Relaxed structures: Hf(0001) on Al-ended Ti2AlC(0001) (211 MAX structure)

The metal film is strained to fit the substrate, and the learned potential PET-MAD placed it. DFT then relaxed the substrate's upper half and the film's two nearest planes, with the rest of the film rigid.

The substrate's slab alone (14 Al, 14 C and 28 Ti atoms), relaxed in r2SCAN+rVV10:
56
Lattice="-1.5247 7.9226 0 -7.6235 2.6409 0 0 0 32.5901" pbc="T T F"
Ti -3.05 1.761 5.5
Ti -7.624 4.401 5.5
Ti -4.575 4.401 5.5
Ti -1.525 4.401 5.5
Ti -6.099 7.042 5.5
Ti -3.05 7.042 5.5
Ti -7.624 9.683 5.5
C -0.001 0 6.618
C -4.575 2.641 6.618
C -1.525 2.641 6.618
C -6.099 5.281 6.618
C -3.05 5.281 6.618
C -7.624 7.922 6.618
C -4.575 7.922 6.618
Ti -1.525 0.88 7.792
Ti -6.099 3.52 7.792
Ti -3.05 3.52 7.792
Ti -7.624 6.161 7.792
Ti -4.575 6.161 7.792
Ti -1.525 6.161 7.792
Ti -6.099 8.802 7.792
Al -3.049 1.761 10.059
Al -7.623 4.401 10.059
Al -4.574 4.401 10.059
Al -1.525 4.401 10.059
Al -6.099 7.042 10.059
Al -3.049 7.042 10.059
Al -7.623 9.683 10.059
Ti -1.525 0.88 12.334
Ti -6.099 3.521 12.334
Ti -3.049 3.521 12.334
Ti -7.623 6.162 12.334
Ti -4.574 6.162 12.334
Ti -1.525 6.162 12.334
Ti -6.099 8.803 12.334
C 0 0 13.472
C -4.574 2.641 13.472
C -1.525 2.641 13.472
C -6.099 5.282 13.472
C -3.05 5.282 13.472
C -7.624 7.923 13.472
C -4.574 7.923 13.472
Ti -3.05 1.761 14.634
Ti -7.624 4.402 14.634
Ti -4.575 4.402 14.634
Ti -1.525 4.402 14.634
Ti -6.099 7.043 14.634
Ti -3.05 7.043 14.634
Ti -7.624 9.683 14.634
Al -1.525 0.88 16.864
Al -6.099 3.521 16.864
Al -3.05 3.521 16.864
Al -7.624 6.162 16.864
Al -4.574 6.162 16.864
Al -1.525 6.162 16.864
Al -6.099 8.803 16.864

The strained film alone (28 Hf atoms), relaxed in r2SCAN+rVV10:
28
Lattice="-1.5247 7.9226 0 -7.6235 2.6409 0 0 0 32.5901" pbc="T T F"
Hf -1.05 1.326 18.996
Hf -3.446 3.212 18.996
Hf -5.841 5.098 18.996
Hf -3.01 6.23 18.996
Hf -8.237 6.985 18.996
Hf -5.406 8.117 18.996
Hf -7.802 10.003 18.996
Hf -2.789 1.573 21.444
Hf -5.185 3.459 21.444
Hf -2.353 4.591 21.444
Hf -7.581 5.345 21.444
Hf -4.749 6.477 21.444
Hf -1.917 7.609 21.444
Hf -7.145 8.363 21.444
Hf -1.041 1.325 24.138
Hf -3.437 3.212 24.138
Hf -5.833 5.098 24.138
Hf -3.001 6.23 24.138
Hf -8.229 6.984 24.138
Hf -5.397 8.116 24.138
Hf -7.793 10.002 24.138
Hf -2.783 1.577 26.651
Hf -5.179 3.463 26.651
Hf -2.348 4.595 26.651
Hf -7.575 5.349 26.651
Hf -4.744 6.481 26.651
Hf -1.912 7.613 26.651
Hf -7.14 8.367 26.651
